Relaxed structures: amorphous C78H22 at 3.020 g/cm³

A learned potential made each cell by melting and quenching, and DFT then relaxed it at 0 K.

A cell of the glass, at a fixed density (C92H26), relaxed in r2SCAN+rVV10:
118
Lattice="8.5362 0 0 0 8.5362 0 0 0 8.5362" pbc="T T T"
C 4.016 3.217 0.129
C 3.821 1.754 0.197
C 6.399 1.104 0.278
C 2.584 3.658 0.336
C 1.588 0.38 0.428
C 6.087 5.995 0.641
C 6.956 8.23 0.637
C 8.389 2.071 0.749
C 6.467 3.587 0.724
H 3.991 5.603 0.738
C 5.677 7.419 0.758
C 2.606 7.893 0.905
C 1.394 5.685 0.969
C 0.012 6.431 1.044
C 6.975 2.234 1.075
C 5.092 3.622 1.087
H 5.343 5.38 1.116
C 7.303 5.65 1.397
C 0.782 1.169 1.476
H 3.343 8.455 1.467
C 2.161 3.515 1.712
H 0.141 4.15 1.685
C 2.077 6.853 1.818
C 1.118 4.546 1.902
C 7.339 8.448 2.02
H 4.032 1.411 2.075
H 2.551 1.55 2.149
H 6.689 2.015 2.078
C 1.68 2.148 2.206
C 5.223 7.718 2.169
C 0.675 7.184 2.291
C 0.168 0.126 2.446
C 4.665 3.466 2.455
H 7.313 3.501 2.478
C 3.232 3.926 2.696
C 6.949 5.486 2.794
H 5.918 5.787 2.845
C 6.273 8.44 2.797
C 4.215 2.058 2.921
C 4.379 7.112 3.021
H 2.814 0.331 3.069
H 7.618 2.135 3.131
C 3.021 6.57 3.065
C 6.972 4.088 3.285
C 1.27 4.97 3.31
C 2.816 5.139 3.463
C 0.52 6.298 3.546
C 5.552 3.874 3.64
C 1.614 2.468 3.705
C 3.078 2.824 3.711
C 0.137 0.596 3.887
C 7.635 6.191 3.887
C 6.256 0.712 4.015
C 4.96 1.513 4.047
C 7.543 1.578 4.03
H 7.222 7.16 4.02
H 4.689 7.366 4.007
C 2.638 0.297 4.128
C 0.828 3.847 4.163
C 1.404 1.148 4.405
C 5.05 5.072 4.438
C 2.527 7.334 4.404
C 7.867 3.965 4.473
H 8.455 8.279 4.482
C 5.212 2.837 4.682
C 1.206 6.874 4.668
C 3.896 0.79 4.842
C 3.594 4.835 4.77
C 3.773 3.344 4.929
C 7.568 2.684 5.123
H 1.261 4.082 5.104
C 7.421 5.357 5.13
H 4.356 8.447 5.186
C 6.348 8.535 5.341
C 5.945 5.398 5.434
H 7.292 8.028 5.408
H 1.28 1.226 5.481
H 5.643 7.741 5.501
C 6.231 2.581 5.741
C 3.234 6.934 5.729
H 4.306 6.994 5.66
H 8.314 2.463 5.874
C 0.7 6.889 5.909
H 1.413 2.833 5.999
C 3.513 1.425 6.094
C 3.082 5.45 6.05
C 6.43 1.142 6.277
C 3.464 2.884 6.272
C 8.212 5.941 6.303
H 7.496 1.145 6.51
C 2.101 3.254 6.695
C 5.458 5.607 6.707
C 0.397 4.819 6.922
C 1.886 4.757 6.881
H 6.815 7.356 6.895
C 1.32 7.568 6.935
C 2.744 7.754 6.9
C 2.889 0.682 6.957
C 5.86 3.085 7.115
C 4.157 5.163 7.097
C 4.411 3.576 7.249
H 5.204 7.732 7.265
C 7.404 6.594 7.366
H 0.104 0.598 7.493
C 5.914 1.569 7.558
C 8.248 3.884 7.626
C 6.404 5.559 7.795
C 6.796 4.028 7.885
C 1.809 2.694 8.009
C 0.612 8.286 7.968
C 2.467 1.35 8.212
C 3.396 7.323 8.232
C 4.771 7.955 8.235
C 0.374 2.801 8.288
C 3.533 5.816 8.324
C 2.26 5.065 8.378
C 4.916 0.903 8.477
C 8.069 7.389 8.497

A cell of the glass, at a fixed density (C92H26), relaxed in r2SCAN+rVV10:
118
Lattice="8.5362 0 0 0 8.5362 0 0 0 8.5362" pbc="T T T"
C 1.675 3.426 0.019
C 7.941 2.539 0.106
H 6.666 6.714 0.216
C 1.25 7.033 0.237
C 7.713 8.52 0.246
C 0.964 2.151 0.301
C 3.076 5.368 0.453
C 4.044 7.618 0.499
C 2.96 0.102 0.706
C 4.127 2.246 0.733
C 8.229 5.018 0.675
C 5.388 1.319 0.843
C 5.338 8.238 0.925
C 4.421 3.697 0.979
C 2.219 4.203 1.007
C 0.273 6.25 1.049
H 5.737 5.906 1.082
C 1.892 7.819 1.314
C 7.294 2.87 1.364
C 3.744 6.366 1.379
C 3.089 1.377 1.522
C 1.448 1.645 1.647
C 7.56 4.183 1.649
C 8.001 8.416 1.717
C 6.383 1.79 1.931
C 5.081 5.81 1.931
C 8.061 6.95 1.909
C 0.933 0.246 1.998
C 4.876 4.37 2.089
C 2.683 6.953 2.224
C 1.762 3.903 2.316
C 6.846 0.467 2.542
C 5.595 8.047 2.465
H 5.762 2.262 2.663
C 1.209 2.645 2.671
H 3.21 7.675 2.789
C 3.654 1.122 2.891
C 7.479 4.822 2.963
C 7.345 6.313 2.989
C 5.837 6.617 3.003
C 1.964 6.238 3.227
C 5.222 3.878 3.291
C 1.758 4.837 3.304
H 8.445 4.59 3.385
C 4.45 8.524 3.372
C 1.092 0.01 3.453
H 4.741 2.986 3.599
H 2.067 0.347 3.725
H 3.019 2.938 3.78
C 7.254 0.694 3.922
C 3.329 1.927 3.92
C 0.757 2.314 3.948
C 6.485 4.246 3.907
C 1.006 7.129 3.943
C 0.157 0.912 4.13
H 3.824 4.959 4.12
H 4.979 0.351 4.211
H 5.646 2.109 4.24
H 6.945 3.328 4.189
C 8.118 6.795 4.341
C 5.658 6.421 4.546
C 1.633 4.451 4.595
C 2.238 6.735 4.654
C 3.528 7.526 4.743
C 6.34 1.517 4.777
C 7.697 8.172 4.824
H 6.173 7.295 4.894
C 1.185 3.202 4.964
C 6.39 5.182 5.087
C 3.3 1.415 5.218
H 8.467 4.85 5.233
C 3.717 5.185 5.181
H 5.741 0.8 5.318
H 7.878 2.814 5.305
H 4.279 3.181 5.251
C 4.444 6.485 5.341
C 2.297 5.458 5.441
C 7.787 5.673 5.432
C 3.299 0.12 5.607
H 1.196 0.808 5.804
C 7.105 2.252 5.782
H 2.936 2.111 5.924
C 4.267 4.028 5.902
H 0.831 7.397 6.189
H 5.079 1.723 6.272
C 1.276 2.846 6.274
C 5.671 4.438 6.26
C 7.425 8.277 6.256
C 7.798 1.202 6.628
C 0.783 1.458 6.558
C 6.409 3.218 6.706
H 8.444 3.472 6.838
H 0.861 5.441 6.845
C 4.881 6.641 6.836
H 5.355 0.103 6.921
C 1.9 5.295 6.862
C 7.946 6.017 6.881
C 8.506 7.423 6.856
C 3.086 8.292 6.933
C 6.027 7.798 7.045
C 5.328 2.213 7.204
C 3.557 3.686 7.219
C 2.042 3.778 7.184
H 3.397 1.625 7.359
C 5.273 5.308 7.462
C 7.604 3.598 7.556
C 3.686 7.154 7.606
C 3.996 2.41 7.76
C 2.521 0.471 7.91
C 1.211 0.994 7.856
C 7.85 5.005 7.864
C 2.412 6.209 7.961
C 7.394 1.278 8.065
C 6.017 1.485 8.139
H 6.098 5.442 8.12
C 0.421 8.079 8.081
C 4.157 4.581 8.28
C 6.45 7.732 8.518

A cell of the glass, at a fixed density (C92H26), relaxed in r2SCAN+rVV10:
118
Lattice="8.5362 0 0 0 8.5362 0 0 0 8.5362" pbc="T T T"
H 8.457 5.477 0.001
C 1.86 6.571 0.004
C 5.228 5.063 0.135
C 7.59 1.35 0.198
C 1.96 3.294 0.343
C 0.993 7.692 0.306
C 1.525 1.073 0.449
C 4.4 0.663 0.502
H 8.49 7.509 0.454
C 0.55 3.322 0.61
C 0.255 1.861 0.736
C 6.328 1.884 0.736
C 3.896 7.791 0.692
C 2.793 4.416 0.824
C 3.798 2.036 0.917
C 6.255 7.886 0.903
C 2.364 2.08 1.08
C 2.026 5.688 1.179
C 5.626 0.682 1.297
H 8.477 6.095 1.326
C 5.134 7.09 1.349
C 7.102 4.141 1.4
H 7.18 7.64 1.402
C 1.642 8.421 1.448
C 5.197 5.652 1.479
C 0.049 4.092 1.754
C 6.609 2.808 1.898
C 0.637 5.474 1.859
C 3.028 7.84 1.872
C 8.365 1.242 1.964
C 4.186 2.897 2.191
C 3.344 4.119 2.176
C 6.435 5.173 2.246
C 2.864 6.381 2.284
C 4.029 5.421 2.409
H 5.055 7.349 2.395
H 7.063 6.014 2.493
C 0.97 0.559 2.566
C 1.928 1.788 2.59
C 5.172 0.731 2.807
C 7.664 2.163 2.839
C 5.509 3.171 2.776
H 2.504 4.107 2.832
H 7.021 8.304 2.855
C 3.874 8.474 2.988
H 2.816 1.459 3.056
C 0.094 3.325 3.054
C 0.714 6.255 3.113
C 4.765 2.087 3.37
C 5.843 4.487 3.48
C 6.401 0.237 3.609
C 1.345 2.717 3.555
C 2.094 6.39 3.576
C 4.745 5.464 3.68
H 5.26 6.414 3.71
C 8.438 7.201 3.679
H 8.294 4.028 3.784
H 2.051 3.429 3.911
C 0.742 8.414 3.933
C 7.275 1.357 4.121
C 3.364 8.434 4.212
C 2.12 7.737 4.426
C 7.265 6.837 4.469
C 2.512 5.377 4.586
C 6.248 7.73 4.632
H 6.622 1.904 4.785
C 4.393 1.965 4.796
H 7.167 3.483 4.755
C 6.614 4.385 4.812
C 0.123 0.879 4.904
C 1.078 2.027 4.864
C 3.978 5.417 4.906
C 7.591 5.49 4.949
H 2.025 1.673 5.247
C 4.124 0.558 5.306
C 1.63 4.798 5.413
C 0.35 5.529 5.401
H 0.763 2.834 5.49
H 7.495 2.613 5.739
C 3.976 2.885 5.692
C 5.164 7.898 5.668
C 4.294 6.63 5.832
C 4.304 4.305 5.874
C 1.915 7.492 5.852
C 0.739 6.775 6.037
C 5.795 4.354 6.139
H 5.949 5.364 6.51
C 0.048 0.398 6.605
C 3.563 0.857 6.719
C 8.246 7.473 6.7
H 6.704 0.99 6.796
C 7.598 2.736 6.782
C 2.054 4.35 6.755
H 8.462 3.358 6.865
C 3.351 2.343 6.954
C 3.464 4.839 7.04
H 8.027 4.965 7.01
C 3.711 6.296 6.994
C 2.513 8.305 7.039
H 1.23 2.372 7.086
C 5.574 8.259 7.092
C 7.632 1.308 7.231
C 2.063 2.981 7.345
C 6.37 3.397 7.288
H 1.324 4.81 7.384
C 7.351 6.81 7.462
C 4.814 0.829 7.604
C 1.3 0.242 7.727
H 1.398 6.088 7.717
C 7.616 5.431 7.887
C 5.515 2.322 7.969
H 5.215 5.913 7.995
C 3.13 7.213 7.999
C 6.346 7.639 7.974
C 4.173 2.826 8.214
H 0.043 3.692 8.296
C 3.958 4.321 8.357
C 6.608 4.449 8.463

A cell of the glass, at a fixed density (C92H26), relaxed in r2SCAN+rVV10:
118
Lattice="8.5362 0 0 0 8.5362 0 0 0 8.5362" pbc="T T T"
C 4.658 3.865 0.059
C 7.728 2.103 0.202
C 2.288 4.326 0.159
C 7.074 4.612 0.218
C 1.468 1.697 0.346
C 2.956 1.868 0.515
C 3.571 7.577 0.491
C 8.207 7.66 0.616
H 4.261 8.4 0.616
C 0.511 2.824 0.673
C 4.322 6.237 0.848
C 1.675 6.405 0.829
H 1.067 0.898 0.962
C 0.206 6.322 0.966
H 6.169 7.974 1.099
H 5.304 6.475 1.245
C 7.163 1.286 1.41
C 2.204 5.131 1.426
C 7.175 8.272 1.428
H 1.83 8.43 1.45
H 6.099 1.48 1.452
C 5.251 3.793 1.457
C 6.528 4.56 1.541
C 2.427 7.553 1.502
H 5.523 2.762 1.58
C 3.423 1.617 1.843
H 4.476 1.471 1.895
C 3.578 5.423 1.99
C 0.539 3.304 2.079
H 3.415 3.351 2.23
C 4.172 4.12 2.4
C 1.161 4.585 2.429
C 8.498 5.795 2.354
C 7.169 5.168 2.529
H 4.871 8.211 2.474
H 1.631 1.205 2.713
C 7.689 1.534 2.774
C 2.895 7.384 2.937
C 7.237 7.829 2.898
H 5.468 1.775 3.042
H 0.848 7.575 3.048
C 2.638 1.4 3.061
C 8.464 2.565 3.103
H 6.408 7.156 3.052
H 6.325 3.098 3.176
C 3.576 6.255 3.201
C 8.489 7.01 3.257
C 4.704 8.488 3.513
C 3.21 0.078 3.749
C 7.074 0.586 3.732
C 5.585 1.055 3.828
C 1.758 4.131 3.826
H 0.908 0.401 3.887
C 4.525 4.057 3.852
C 6.8 4.972 3.924
C 5.996 3.725 3.972
C 2.445 2.572 4.133
H 2.519 4.847 4.061
H 5.002 7.653 4.103
C 4.39 5.646 4.373
C 0.085 2.817 4.627
C 3.835 2.93 4.711
C 0.579 4.171 4.704
C 5.84 5.78 4.706
C 8.437 6.602 4.712
C 8.027 5.144 4.838
H 1.986 6.321 4.821
C 0.759 0.62 4.926
H 6.135 6.811 4.908
C 5.178 1.82 5.027
C 7.771 0.374 5.12
C 1.306 2.041 5.101
C 6.076 2.966 5.2
C 2.963 8.493 5.273
C 1.21 6.74 5.443
C 7.603 7.517 5.512
H 3.187 0.951 5.623
C 7.45 2.611 5.633
C 1.56 8.203 5.699
H 2.212 4.823 5.79
C 3.978 6.09 5.857
C 3.852 3.574 6.065
C 5.973 5.085 6.121
C 7.262 1.241 6.224
C 7.47 4.922 6.245
C 3.776 7.6 6.172
C 5.616 1.024 6.316
C 5.367 3.713 6.283
C 3.145 4.91 6.277
C 5.184 8.148 6.37
C 1.618 2.455 6.571
C 7.825 3.546 6.718
C 1.025 6.099 6.756
C 0.75 3.629 6.905
C 7.458 7.199 6.939
C 3.096 2.706 7.036
C 5.156 5.947 6.964
C 8.194 5.865 7.152
C 1.479 8.455 7.201
H 3.504 0.563 7.324
C 5.922 7.244 7.258
C 1.123 1.35 7.475
C 8.12 1.113 7.556
C 5.19 1.671 7.618
C 2.788 7.611 7.614
C 3.717 1.507 7.716
C 5.588 3.122 7.651
C 2.958 5.217 7.711
C 2.045 6.365 7.818
C 8.414 8.175 7.83
C 7.022 3.283 8.028
H 6.382 5.248 8.235
C 4.385 5.351 8.181
C 0.874 4.051 8.324
H 5.784 7.486 8.301
H 5.673 1.105 8.403
C 3.228 3.256 8.479
C 8.373 5.231 8.511

A cell of the glass, at a fixed density (C93H26), relaxed in r2SCAN+rVV10:
119
Lattice="8.5663 0 0 0 8.5663 0 0 0 8.5663" pbc="T T T"
C 5.991 0.987 0.199
C 3.129 6.154 0.209
C 5.764 3.48 0.257
C 5.675 5.904 0.314
C 6.551 7.075 0.483
C 2.359 4.9 0.636
H 8.031 0.211 0.824
H 0.478 7.085 0.905
C 6.159 2.259 1.034
C 1.506 2.424 1.028
C 0.039 3.063 1.005
C 8.317 4.577 1.133
C 5.873 8.271 1.126
C 3.481 4.001 1.188
C 5.826 4.778 1.207
H 7.236 6.732 1.241
C 4.366 8.075 1.269
C 2.175 0.172 1.391
C 3.534 0.555 1.355
C 1.202 1.052 1.425
C 3.48 6.831 1.453
C 1.124 5.219 1.61
C 8.375 0.761 1.705
C 7.673 2.143 1.735
C 2.731 2.895 1.848
C 0.875 6.68 1.824
C 2.184 7.428 2.011
C 3.751 1.79 2.068
C 4.588 4.582 2.124
C 7.047 4.817 2.127
C 5.194 2.172 2.216
C 4.03 5.916 2.567
C 6.458 8.42 2.608
C 1.381 4.645 2.937
C 7.952 8.436 2.897
C 6.012 1.237 3.016
C 8.433 6.964 2.978
H 3.531 1.396 3.061
C 7.223 2.361 3.132
C 5.229 3.432 3.115
C 2.245 3.48 3.115
H 3.125 5.639 3.098
C 7.141 6.025 3.197
C 6.689 3.786 3.25
H 2.112 0.34 3.442
C 4.69 6.927 3.409
C 2.494 7.902 3.403
C 6.116 7.164 3.527
H 0.563 2.404 3.581
H 3.136 3.832 3.612
C 3.872 7.922 3.805
H 2.057 1.643 4.039
C 1.532 2.573 4.007
C 0.898 5.179 4.046
C 0.582 6.592 4.222
H 3.995 2.152 4.325
C 8.139 0.468 4.388
H 0.619 0.673 4.513
C 5.895 1.387 4.457
C 7.385 1.758 4.512
C 4.97 2.571 4.501
C 6.918 4.76 4.485
C 1.853 7.252 4.522
H 4.809 5.104 4.656
H 3.327 5.725 4.763
H 3.387 3.864 5.071
C 6.297 7.594 5.06
C 4.063 8.494 5.147
H 1.594 8.069 5.172
C 5.466 0.235 5.293
C 0.87 4.558 5.342
C 5.656 5.108 5.33
H 2.248 1.09 5.414
C 1.467 3.202 5.39
C 2.721 6.384 5.358
C 8.48 6.831 5.525
C 7.68 8.054 5.473
C 7.897 4.242 5.648
C 7.726 2.606 5.714
H 7.791 6.056 5.695
C 3.17 0.917 5.919
C 2.841 3.42 5.889
C 5.075 2.762 5.978
C 5.848 6.451 5.978
C 3.597 7.356 6.12
C 0.541 2.429 6.225
C 1.833 5.562 6.228
H 5.64 0.489 6.337
C 3.688 2.258 6.443
C 5.283 4.152 6.475
C 6.558 2.317 6.715
H 6.644 6.28 6.689
C 0.885 6.669 6.764
C 2.731 4.512 6.89
C 4.747 6.887 6.892
C 2.85 8.372 6.931
C 7.696 0.047 7.098
C 1.447 8.031 7.099
C 7.532 4.434 7.189
C 0.556 0.423 7.33
C 1.001 1.804 7.307
C 4.182 4.596 7.398
H 5.13 7.775 7.393
C 6.77 1.105 7.508
C 6.395 3.625 7.467
H 0.895 4.265 7.767
C 8.454 6.436 7.81
C 3.484 2.326 7.929
H 3.349 8.489 7.877
C 1.907 4.057 8.011
C 4.468 5.911 8.001
C 7.531 7.399 7.952
C 2.005 2.553 8.172
H 2.476 6.801 8.219
C 8.041 5.134 8.25
H 4.991 1.073 8.396
H 3.711 1.391 8.386
H 8.339 2.822 8.541
C 4.236 3.518 8.51

A cell of the glass, at a fixed density (C92H26), relaxed in r2SCAN+rVV10:
118
Lattice="8.5362 0 0 0 8.5362 0 0 0 8.5362" pbc="T T T"
H 6.582 2.598 0.243
C 8.465 4.093 0.21
C 5.441 4.312 0.332
C 0.528 5.308 0.307
C 2.886 7.024 0.301
H 8.443 1.702 0.44
C 6.488 7.449 0.356
H 1.479 2.95 0.623
C 4.353 6.648 0.552
H 6.74 6.456 0.693
C 0.409 7.589 1.044
C 6.346 3.239 1.081
C 3.323 2.393 1.164
C 2.549 4.613 1.18
C 4.898 5.431 1.165
H 8.319 6.727 1.239
H 1.222 1.203 1.265
H 3.036 1.362 1.296
C 0.174 1.398 1.432
C 2.158 3.215 1.411
C 1.783 6.964 1.393
H 4.512 7.347 1.37
C 5.473 0.994 1.468
C 7.763 3.657 1.504
C 1.384 5.517 1.48
C 6.581 8.384 1.565
C 8.154 0.089 1.819
H 5.689 5.773 1.85
C 3.793 5.121 2.04
H 7.406 5.677 2.029
C 5.691 2.333 2.122
C 8.525 2.561 2.335
C 4.241 2.709 2.362
C 4.375 0.445 2.481
C 7.79 4.765 2.479
H 2.695 8.323 2.573
H 1.835 0.904 2.692
C 1.481 2.908 2.701
C 2.283 7.339 2.699
C 6.114 7.564 2.747
C 0.737 5.119 2.8
C 4.678 7.62 2.838
C 3.555 6.482 2.944
C 4.178 4.061 3.023
C 2.13 1.717 3.318
C 3.678 1.698 3.326
C 8.387 8.324 3.295
C 6.32 2.061 3.526
C 1.581 4.071 3.617
C 1.08 7.388 3.637
H 6.128 1.009 3.681
C 7.809 2.29 3.662
C 0.447 6.134 3.732
C 7.092 4.659 3.836
C 7.104 7.541 3.805
C 5.466 4.275 4.018
C 3.068 4.329 4.101
C 0.015 0.977 4.239
C 3.512 5.779 4.214
C 7.685 6.07 4.365
H 5.553 6.277 4.428
H 3.038 8.388 4.391
C 1.478 1.356 4.63
C 5.506 2.754 4.642
C 7.865 3.557 4.578
H 1.334 7.682 4.635
C 4.891 5.51 4.744
C 4.117 2.179 4.766
H 2.894 6.41 4.791
C 0.808 3.805 4.87
H 4.772 7.672 4.91
C 6.713 8.317 5.046
C 2.583 0.384 5.208
C 7.775 0.557 5.394
C 3.465 3.44 5.39
C 1.206 2.522 5.546
H 8.46 7.418 5.659
C 5.462 7.905 5.722
C 8.008 6.431 5.779
C 3.719 1.169 5.862
H 2.18 8.199 5.89
C 7.358 3.327 5.996
C 1.121 4.669 6.045
H 2.666 5.573 5.958
C 5.926 2.857 6.134
H 3.381 7.134 6.213
C 2.393 2.912 6.336
C 4.747 5.511 6.251
C 0.534 5.768 6.418
C 4.841 0.471 6.477
C 4.698 3.949 6.518
H 7.405 4.292 6.477
C 0.003 2.494 6.575
C 3.35 6.12 6.561
C 8.267 1.061 6.732
C 5.598 6.7 6.734
C 7.041 6.579 6.898
C 5.828 1.458 7.077
C 2.992 1.822 7.106
C 1.809 3.916 7.196
C 0.862 0.337 7.412
C 7.105 0.734 7.524
H 7.218 5.73 7.556
C 2.162 0.707 7.668
C 0.513 3.342 7.68
C 0.959 6.226 7.708
C 2.592 6.032 7.798
C 7.386 7.748 7.782
C 4.445 0.042 7.884
C 4.255 3.803 7.959
C 5.201 7.317 8.125
C 0.341 7.654 8.085
C 2.83 4.598 8.193
H 6.16 4.74 8.177
C 3.895 2.372 8.308
C 3.055 8.355 8.256
C 4.989 1.331 8.447
H 7.238 1.107 8.513
